Relaxed structures: YTlBr4

Films of YTlBr4 with (010) faces were cut to different thicknesses. Each has the bulk's composition, and bare surfaces. Indices refer to the conventional cell of the ordered crystal (Cmmm). The in-plane lattice was held at the bulk's, and all atoms relaxed.

The (010) surface of YTlBr4 (Cmmm), 5.2 Å film, relaxed in PBEsol (Quantum ESPRESSO):
6
Lattice="10.2037 0 0 0 4.2254 0 0 0 16.7517" pbc="T T F"
Br 0 2.113 6.517
Y 0 0 8.376
Br 2.761 0 8.376
Br 7.443 0 8.376
Tl 5.102 2.113 8.376
Br 0 2.113 10.235

The (010) surface of YTlBr4 (Cmmm), 10.5 Å film, relaxed in PBEsol (Quantum ESPRESSO):
12
Lattice="10.2037 0 0 0 4.2254 0 0 0 21.9826" pbc="T T F"
Br 0 2.113 6.278
Y 0 0 8.104
Br 2.744 0 8.159
Br 7.46 0 8.159
Tl 5.102 2.113 8.678
Br 0 2.113 10.019
Br 5.102 2.113 11.963
Tl 0 2.113 13.305
Br 2.358 0 13.824
Br 7.845 0 13.824
Y 5.102 0 13.878
Br 5.102 2.113 15.705

The (010) surface of YTlBr4 (Cmmm), 15.7 Å film, relaxed in PBEsol (Quantum ESPRESSO):
18
Lattice="10.2037 0 0 0 4.2254 0 0 0 27.2136" pbc="T T F"
Br 0 2.113 6.554
Y 0 0 8.395
Tl 5.102 2.113 8.442
Br 2.736 0 8.462
Br 7.468 0 8.462
Br 0 2.113 10.288
Br 5.102 2.113 11.726
Br 2.391 0 13.607
Y 5.102 0 13.607
Br 7.812 0 13.607
Tl 0 2.113 13.607
Br 5.102 2.113 15.488
Br 0 2.113 16.925
Y 0 0 18.819
Br 2.736 0 18.751
Br 7.468 0 18.751
Tl 5.102 2.113 18.772
Br 0 2.113 20.66

The (010) surface of YTlBr4 (Cmmm), 20.9 Å film, relaxed in PBEsol (Quantum ESPRESSO):
24
Lattice="10.2037 0 0 0 4.2254 0 0 0 32.4445" pbc="T T F"
Br 0 2.113 6.485
Y 0 0 8.322
Br 2.735 0 8.38
Br 7.469 0 8.38
Tl 5.102 2.113 8.502
Br 0 2.113 10.222
Br 5.102 2.113 11.776
Tl 0 2.113 13.531
Br 2.386 0 13.654
Y 5.102 0 13.664
Br 7.818 0 13.654
Br 5.102 2.113 15.529
Br 0 2.113 16.916
Y 0 0 18.78
Br 2.716 0 18.79
Br 7.488 0 18.79
Tl 5.102 2.113 18.913
Br 0 2.113 20.668
Br 5.102 2.113 22.223
Tl 0 2.113 23.943
Br 2.367 0 24.064
Y 5.102 0 24.123
Br 7.837 0 24.064
Br 5.102 2.113 25.959
